Relaxed crystal structures

AuSe (C2/m), relaxed in r2SCAN+D4:
{"group": "C2/m", "cell": {"a": 12.355, "b": 3.721, "c": 8.503, "beta": 102.47}, "sites": [["Au", "4i", 0.0371, 0, 0.2941], ["Au", "4i", 0.3503, 0, 0.9878], ["Se", "4i", 0.3264, 0, 0.6955], ["Se", "4i", 0.4002, 0, 0.2807]]}

AgSe (C2/m), relaxed in r2SCAN+D4:
{"group": "C2/m", "cell": {"a": 11.676, "b": 3.84, "c": 8.664, "beta": 103.08}, "sites": [["Ag", "4i", 0.0432, 0, 0.2925], ["Ag", "4i", 0.3531, 0, 0.9945], ["Se", "4i", 0.3152, 0, 0.7005], ["Se", "4i", 0.4016, 0, 0.2886]]}

AuSe (Fmmm), relaxed in r2SCAN+D4:
{"group": "Fmmm", "cell": {"a": 12.338, "b": 3.727, "c": 16.728}, "sites": [["Au", "8i", 0, 0, 0.1455], ["Au", "8g", 0.3515, 0, 0], ["Se", "16n", 0.3647, 0, 0.1453]]}

AuSe (P2/m), relaxed in r2SCAN+D4:
{"group": "P2/m", "cell": {"a": 7.027, "b": 3.655, "c": 8.577, "beta": 102.77}, "sites": [["Au", "1a", 0, 0, 0], ["Au", "1d", 0.5, 0, 0], ["Au", "2n", 0.3271, 0.5, 0.293], ["Se", "2m", 0.0853, 0, 0.2896], ["Se", "2m", 0.5671, 0, 0.2888]]}

AuSe (C2/m), relaxed in r2SCAN+D4:
{"group": "C2/m", "cell": {"a": 16.747, "b": 3.657, "c": 7.024, "beta": 98.34}, "sites": [["Au", "2a", 0, 0, 0], ["Au", "2c", 0, 0, 0.5], ["Au", "4i", 0.6478, 0, 0.2968], ["Se", "4i", 0.1464, 0, 0.0556], ["Se", "4i", 0.1457, 0, 0.5374]]}

AuSe (Fmmm), relaxed in vdW-DF-cx:
{"group": "Fmmm", "cell": {"a": 11.867, "b": 3.776, "c": 16.534}, "sites": [["Au", "8i", 0, 0, 0.1481], ["Au", "8g", 0.3506, 0, 0], ["Se", "16n", 0.3598, 0, 0.1477]]}
